Relaxed surfaces of RbCs2Bi2NbV2O12 (C2/c)

Miller indices refer to the conventional cell with roughly a = 14.3 Å, b = 14.4 Å, c = 7.5 Å, beta = 112.5°. A slab's termination, or an adsorbate's site, needn't be the most stable one. Unless it was free, the lattice is the bulk crystal's, which may come from another functional.

A (010) slab (8 Bi, 8 Cs, 4 Nb, 48 O, 4 Rb and 8 V atoms), relaxed in PBEsol:
80
Lattice="7.4186 0 0 -1.849 13.3664 0 0 0 30.6104" pbc="T T F"
Rb 1.726 13.106 8.139
Cs 0.904 6.642 8.48
O 3.092 4.547 8.628
O -1.117 8.88 8.579
O 2.399 1.962 8.999
O -0.133 11.354 9.023
V 2.576 3.449 9.731
V -0.591 9.918 9.732
O 1.021 4.038 10.34
Bi 6.273 3.521 10.43
O 0.872 9.177 10.424
Bi 2.973 9.826 10.442
O 6.384 1.197 10.735
O 5.912 5.732 10.668
O 3.413 7.66 10.669
O 2.691 12.225 10.657
O 5.443 10.198 10.929
O 3.904 3.276 11.004
Cs 1.691 0.051 11.183
Nb 4.664 6.694 11.67
Nb 5.465 0.001 11.775
Cs 0.956 6.637 12.085
O 6.384 3.519 12.571
O 2.922 9.905 12.569
O 3.738 5.586 12.807
O 5.601 7.84 12.757
O 4.836 12.426 12.827
O 4.289 0.949 12.866
O 1.742 2.591 13.015
O 0.141 10.874 12.999
Bi 5.434 10.24 13.113
Bi 3.868 3.171 13.184
V 0.337 3.303 13.744
V 1.518 10.099 13.723
O 1.045 8.629 14.329
O 0.775 4.753 14.426
Cs 1.856 0.002 14.929
O -0.182 2.306 14.988
O 2.029 11.037 15.011
Rb 2.754 6.711 15.327
Rb 6.464 6.711 15.284
O 3.527 2.306 15.623
O 5.738 11.037 15.6
Cs 5.565 0.002 15.681
O 4.484 4.753 16.185
O 4.754 8.629 16.281
V 4.046 3.303 16.866
V 5.227 10.099 16.887
Bi 0.159 3.171 17.427
Bi 1.725 10.24 17.498
O 5.451 2.591 17.595
O 3.85 10.874 17.612
O 0.58 0.949 17.744
O 0.029 5.586 17.804
O 1.127 12.426 17.783
O 1.891 7.84 17.854
O 2.675 3.519 18.039
O -0.787 9.905 18.042
Cs 4.665 6.637 18.525
Nb 1.756 0.001 18.835
Nb 0.955 6.694 18.94
Cs 5.4 0.051 19.428
O 0.195 3.276 19.606
O 1.734 10.198 19.682
O 2.674 1.197 19.875
O 2.202 5.732 19.942
O -0.297 7.66 19.942
O -1.019 12.225 19.953
Bi 2.564 3.521 20.181
O 4.581 9.177 20.186
Bi -0.736 9.826 20.169
O 4.73 4.038 20.27
V 6.286 3.449 20.879
V 3.118 9.918 20.878
O 6.108 1.962 21.611
O 3.576 11.354 21.587
O -0.618 4.547 21.982
O 2.592 8.88 22.032
Cs 4.613 6.642 22.13
Rb 5.435 13.106 22.471

A (010) slab (8 Bi, 8 Cs, 4 Nb, 48 O, 4 Rb and 8 V atoms), relaxed in PBEsol with the first 36 atoms held:
80
Lattice="7.4186 0 0 -1.849 13.3664 0 0 0 31.1847" pbc="T T F"
O 0.087 3.185 12.881
O 1.773 10.181 12.881
O 2.809 1.123 13.099
O 2.118 5.725 13.137
O -0.258 7.641 13.137
O -0.949 12.243 13.099
O 4.758 4.144 13.33
O 4.521 9.222 13.33
Bi 2.636 3.547 13.447
Bi -0.775 9.819 13.447
V 6.155 3.376 14.044
V 3.124 9.99 14.044
O 5.683 1.906 14.653
O 3.596 11.461 14.653
Cs 4.639 6.683 15.305
O 6.656 4.318 15.356
O 2.623 9.048 15.356
Rb 0 0 15.592
Rb 3.709 0 15.592
O 2.947 4.318 15.828
O -1.086 9.048 15.828
Cs 0.93 6.683 15.88
O 1.974 1.906 16.532
O -0.114 11.461 16.532
V 2.445 3.376 17.141
V -0.585 9.99 17.141
Bi 6.345 3.547 17.738
Bi 2.934 9.819 17.738
O 1.049 4.144 17.855
O 0.812 9.222 17.855
O 5.828 5.725 18.048
O 3.451 7.641 18.048
O 6.518 1.123 18.086
O 2.76 12.243 18.086
O 3.796 3.185 18.304
O 5.482 10.181 18.304
Cs 1.855 0 8.295
Rb 6.313 5.772 8.531
Rb 2.965 7.594 8.531
O 3.116 2.52 8.661
O -1.256 10.846 8.661
O 3.808 5.117 9.098
O 5.471 8.249 9.098
V 3.735 3.564 9.786
V 5.544 9.802 9.786
O 5.348 3.116 10.272
O 3.931 10.25 10.272
Bi 0.22 3.187 10.775
Bi 1.641 10.18 10.775
O 0.675 0.967 10.928
O 1.185 12.4 10.928
O -0.005 5.526 10.984
O 1.866 7.84 10.984
O 2.533 3.587 11.147
O -0.673 9.779 11.147
Cs 4.639 6.683 11.721
Nb 1.855 0 12.032
Nb 0.93 6.683 12.087
Cs 5.564 0 12.216
Nb 4.639 6.683 19.127
Nb 5.564 0 19.208
Cs 1.855 0 19.431
O 6.295 3.589 19.872
O 2.984 9.778 19.872
O 4.427 1.068 20.218
O 3.683 5.517 20.166
O 5.595 7.849 20.166
O 4.852 12.298 20.218
O 1.789 2.862 20.306
O 0.072 10.504 20.306
Bi 3.906 3.248 20.481
Bi 5.373 10.118 20.481
Cs 0.93 6.683 20.898
V 0.204 3.044 21.052
V 1.656 10.322 21.052
O 7.171 1.569 21.645
O 2.108 11.798 21.645
O 0.259 4.152 22.254
O 1.601 9.215 22.254
Cs 5.564 0 23.152

A (110) slab (8 Bi, 8 Cs, 4 Nb, 48 O, 4 Rb and 8 V atoms), relaxed in PBEsol with the first 44 atoms held:
80
Lattice="7.4186 0 0 2.7848 9.7617 0 0 0 35.8651" pbc="T T F"
O 5.445 8.574 12.76
Cs 1.855 4.977 12.865
Cs 5.564 5.395 13.258
O 1.973 1.799 13.363
O 4.721 0.815 13.755
Bi 7.269 1.475 13.878
O 8.085 7.631 14.044
V 3.37 1.793 14.412
O 3.871 3.395 14.624
O 7.581 3.739 14.947
O 3.043 6.32 15.44
O 2.809 9.324 15.407
Nb 9.273 7.764 15.483
Cs 5.564 8.023 15.726
O 2.898 1.23 15.9
V 7.079 4.051 16.532
O 5.683 5.097 16.461
Bi 3.56 4.603 16.816
O 8.319 7.786 17.044
O 6.608 2.6 17.187
O 8.43 4.767 17.467
Rb 0.924 0.611 17.933
Rb 4.634 0.611 17.933
O 3.622 6.216 18.398
O 5.445 8.383 18.678
O 3.734 3.197 18.821
Bi 8.492 6.38 19.049
V 4.973 6.932 19.333
O 6.37 5.886 19.404
O 9.154 9.753 19.965
Cs 6.488 2.96 20.139
Nb 2.779 3.219 20.382
O 1.591 4.663 20.425
O 1.825 1.659 20.459
O 4.472 7.244 20.919
O 8.181 7.588 21.242
V 8.683 9.19 21.453
O 3.967 3.352 21.821
Bi 4.783 9.508 21.987
O 4.547 0.406 22.11
O 2.661 9.184 22.503
Cs 6.488 5.587 22.607
Cs 2.779 6.006 23
O 6.607 2.409 23.105
O 7.077 6.957 8.508
Rb 7.308 9.612 8.48
O 6.12 2.148 9.054
O 1.677 5.266 9.547
Bi 3.855 5.651 9.65
V 7.476 5.96 9.756
O 6.164 4.809 10.01
Cs 1.542 2.19 10.072
O 4.585 9.086 10.207
Nb 5.412 2.645 10.612
O 3.846 3.872 10.702
O 4.391 1.125 10.897
O 7.525 6.865 11.197
O 3.659 6.831 11.425
V 4.105 8.537 11.67
O 6.678 2.626 12.03
Bi 7.583 8.967 12.253
O 2.777 9.479 12.329
O 1.921 1.511 23.476
Bi 4.428 2.002 23.645
O 5.281 8.309 23.829
V 7.984 2.444 24.144
O 8.363 4.162 24.361
O 4.678 0.193 25.112
O 7.937 7.042 25.182
Nb 6.527 8.373 25.24
O 3.921 3.376 25.44
O 7.571 1.906 25.629
O 5.71 5.555 25.708
Cs 2.899 8.748 25.853
Bi 7.985 5.208 26.186
O 2.774 5.738 26.288
V 4.262 4.778 26.37
O 5.697 8.593 26.795
Rb 3.872 1.531 27.477
O 4.539 4.214 27.884

A (31-2) slab (16 Bi, 16 Cs, 8 Nb, 96 O, 8 Rb and 16 V atoms), relaxed in PBEsol with the first 78 atoms held:
160
Lattice="10.8057 0 0 0.3104 19.6083 0 0 0 31.0852" pbc="T T F"
O 2.713 13.432 12.507
O 10.767 6.316 12.594
O 3.623 10.844 12.811
O 5.333 1.527 12.906
O 8.235 15.589 12.895
O 7.77 5.448 13.005
Nb 1.776 6.307 13.05
Bi 8.994 7.653 13.015
Cs 2.165 16.366 12.967
O 5.074 4.546 13.245
O 2.541 19.304 13.251
V 8.732 17.129 13.39
O 10.384 0.391 13.566
V 3.317 12.249 13.641
Bi 3.53 2.971 13.736
O 7.65 9.595 13.683
O 7.689 12.607 13.743
Cs 10.597 13.787 13.81
Cs 10.063 3.572 13.945
Rb 4.927 8.679 13.878
Rb 5.082 18.483 13.878
O 2.165 4.751 14.012
Bi 6.324 14.387 14.019
V 6.538 5.11 14.114
O 2.204 7.764 14.072
O 10.276 16.967 14.189
V 1.122 0.23 14.366
O 4.78 12.812 14.51
O 7.624 17.662 14.504
Bi 0.86 9.706 14.74
Nb 8.079 11.051 14.705
O 2.085 11.911 14.75
Cs 7.689 0.993 14.788
O 4.521 15.832 14.85
O 1.619 1.769 14.86
O 6.231 6.514 14.944
O 7.141 3.926 15.248
O 9.893 11.043 15.161
O 10.236 8.05 15.306
O 4.148 3.253 15.837
O 1.365 18.737 15.779
O 1.707 15.745 15.924
O 5.058 0.665 16.141
O 9.671 5.41 16.225
O 7.079 10.956 16.235
Cs 3.6 6.187 16.297
O 9.515 14.877 16.335
Bi 10.74 17.082 16.345
Nb 3.522 15.736 16.38
O 3.976 9.125 16.581
O 6.82 13.976 16.575
V 10.167 6.95 16.72
O 1.324 9.82 16.896
V 4.752 2.07 16.971
O 9.396 19.024 17.013
O 9.125 2.428 17.073
Cs 1.226 3.608 17.14
Bi 5.276 12.4 17.066
Rb 6.518 8.304 17.208
Rb 6.673 18.108 17.208
Bi 7.759 4.208 17.349
Cs 1.003 13.001 17.275
O 3.911 14.18 17.342
V 8.284 14.539 17.444
O 3.95 17.193 17.402
O 0.906 6.788 17.519
V 2.868 9.659 17.695
O 6.216 2.633 17.84
O 9.059 7.483 17.834
Nb 9.514 0.872 18.035
O 3.52 1.732 18.08
Cs 9.435 10.422 18.118
Bi 2.606 19.135 18.07
O 5.957 5.653 18.18
O 3.365 11.199 18.19
O 7.977 15.943 18.274
O 0.523 0.864 18.491
O 8.887 13.355 18.578
O 1.586 16.957 8.286
O 9.506 16.741 9.245
O 1.991 1.752 9.415
O 6.399 6.011 9.481
Cs 0.217 7.08 9.473
O 0.975 4.268 9.624
Rb 3.426 18.926 9.578
O 6.075 8.777 9.659
Nb 0.547 16.673 9.665
O 6.595 15.947 9.888
Bi 7.706 17.772 9.938
O 0.893 9.815 10.012
O 3.885 14.738 10.07
Cs 8.752 4.287 10.292
O 5.937 0.036 10.353
V 1.606 2.972 10.447
V 6.652 7.408 10.41
O 9.179 10.809 10.385
Cs 8.796 13.847 10.353
O 5.965 3.166 10.539
Bi 2.122 13.256 10.497
O 0.87 14.939 10.518
Rb 3.446 8.956 10.583
O 0.908 18.049 10.827
O 8.364 7.547 10.943
V 5.234 15.371 10.896
Bi 4.695 5.03 11.019
V 10.64 10.517 11.098
Cs 6.503 11.101 11.238
Nb 6.306 1.554 11.357
O 3.048 3.463 11.431
Bi 10.114 0.456 11.464
O 0.304 2.361 11.517
O 2.753 6.433 11.503
O 0.464 12.133 11.468
O 8.156 1.55 11.742
O 5.588 7.106 11.741
O 4.786 16.663 11.807
O 5.836 14.086 11.911
O 8.652 18.124 11.876
O 10.443 9.41 12.533
O 1.157 17.378 18.552
O 2.948 8.664 19.209
O 5.764 12.702 19.174
O 5.702 0.074 19.344
O 3.133 5.629 19.343
O 6.814 10.125 19.278
O 8.537 0.747 19.583
O 0.18 4.818 19.568
Bi 1.176 6.724 19.621
O 0.331 14.655 19.617
O 8.242 3.716 19.654
Nb 4.984 5.626 19.728
Cs 5.097 15.687 19.847
V 0.96 16.271 19.987
Bi 6.594 2.149 20.066
O 3.237 19.24 20.142
V 6.366 11.417 20.189
O 10.693 8.738 20.258
O 5.324 4.014 20.546
Rb 8.154 17.832 20.502
V 9.683 4.207 20.638
O 10.73 11.849 20.567
Bi 9.478 13.532 20.588
O 5.353 7.144 20.732
Cs 2.804 12.941 20.732
O 2.421 15.979 20.7
V 4.948 19.379 20.675
Cs 2.538 2.892 20.793
O 7.715 12.05 21.015
Bi 3.894 9.016 21.147
O 10.707 16.973 21.073
O 5.005 10.841 21.197
Nb 0.248 10.115 21.421
O 5.525 18.011 21.426
O 10.315 2.911 21.461
Rb 8.174 7.861 21.508
Cs 0.267 0.1 21.612
O 4.891 1.168 21.604
O 9.299 5.427 21.67
O 2.094 10.047 21.84
O 10.014 9.831 22.8

A (130) slab (12 Bi, 12 Cs, 6 Nb, 72 O, 6 Rb and 12 V atoms), relaxed in PBEsol with the first 56 atoms held:
120
Lattice="7.4186 0 0 0.9358 21.2746 0 0 0 31.2158" pbc="T T F"
O 1.948 16.505 12.628
Cs 6.5 20.197 12.571
O 7.305 11.115 12.66
O 6.332 8.606 12.804
O 2.809 0.225 12.882
V 6.155 2.664 13.02
Cs 4.639 6.202 13.102
O 4.669 14.489 13.112
Cs 0.93 6.394 13.643
O 1.836 19.382 13.634
V 6.834 9.933 13.726
O 6.656 3.991 13.941
O 2.76 12.372 13.863
O 5.683 1.482 14.085
O 4.558 17.366 14.118
Cs 7.424 13.675 14.175
Bi 2.934 9.971 14.346
O 2.947 4.148 14.386
Nb 3.715 13.793 14.51
O 0.812 9.448 14.656
O 5.482 10.502 14.758
Bi 2.009 17.214 14.772
O 7.306 16.612 14.862
O 2.527 15.058 15.209
V 5.909 17.575 15.278
O 3.451 8.022 15.366
O 6.381 19.165 15.36
Rb 0 0 15.608
Rb 3.709 0 15.608
O 4.903 13.253 15.85
O 1.974 2.11 15.856
V 2.445 3.699 15.938
O 5.828 6.217 16.007
Bi 6.345 4.061 16.444
O 1.049 4.663 16.354
O 2.872 10.773 16.458
O 7.543 11.827 16.56
Nb 4.639 7.481 16.706
O 5.408 17.126 16.83
Bi 5.421 11.303 16.87
Cs 0.93 7.6 17.041
O 3.796 3.908 17.098
O 2.671 19.793 17.131
O 1.698 17.284 17.274
O 5.594 8.903 17.353
V 1.521 11.342 17.49
O 6.518 1.893 17.582
Cs 7.424 14.88 17.572
O 3.685 6.785 18.104
Cs 3.715 15.072 18.114
V 2.2 18.611 18.196
O 5.545 21.05 18.333
O 2.022 12.669 18.412
Cs 1.855 1.078 18.645
O 6.407 4.77 18.588
O 1.049 10.16 18.555
O 4.326 2.039 8.095
O 1.714 5.675 8.686
O 4.439 20.853 8.807
Cs 4.447 4.759 8.924
Cs 6.713 19.037 9.109
V 3.979 1.054 9.357
O 7.231 3.657 9.622
Bi 0.136 1.418 9.971
O 1.201 16.697 9.961
Nb 0.835 5.117 10.096
O 1.775 9.256 10.154
O 5.496 0.766 10.259
O 2.604 1.833 10.343
O 4.53 7.994 10.305
Bi 6.575 8.532 10.622
O 7.092 6.545 10.794
V 3.24 9.077 10.969
Rb 1.818 12.233 11.037
O 1.552 20.639 10.953
Rb 5.562 12.812 11.137
O 3.967 10.584 11.163
O 7.708 14.545 11.336
O 2.092 4.616 11.39
V 8.052 16.203 11.409
O 4.024 18.802 11.599
O 6.56 17.117 11.716
O 0.131 2.08 12.024
O 4.792 3.158 12.076
Bi 4.419 16.742 12.064
Nb 2.781 20.085 12.215
Bi 2.646 2.613 12.356
O 2.836 8.501 12.54
O 5.518 12.774 18.675
Bi 5.709 18.662 18.86
Nb 5.573 1.189 19.001
O 3.562 18.116 19.14
Bi 3.936 4.533 19.152
O 8.223 19.195 19.191
O 1.794 4.157 19.5
O 4.331 2.473 19.616
V 0.303 5.072 19.807
O 6.263 16.659 19.826
O 0.646 6.73 19.88
Rb 2.792 8.462 20.078
O 4.387 10.69 20.053
Rb 6.537 9.042 20.179
V 5.115 12.198 20.247
O 6.802 0.635 20.263
O 1.263 14.73 20.422
Bi 1.78 12.743 20.594
O 3.824 13.281 20.911
O 5.75 19.442 20.873
O 2.858 20.509 20.957
O 6.58 12.019 21.062
Nb 7.52 16.157 21.12
Bi 8.218 19.857 21.244
O 7.153 4.578 21.255
O 1.123 17.618 21.594
V 4.375 20.22 21.858
Cs 1.642 2.238 22.106
Cs 3.908 16.516 22.291
O 3.916 0.422 22.409
O 6.64 15.6 22.53
O 4.028 19.236 23.121
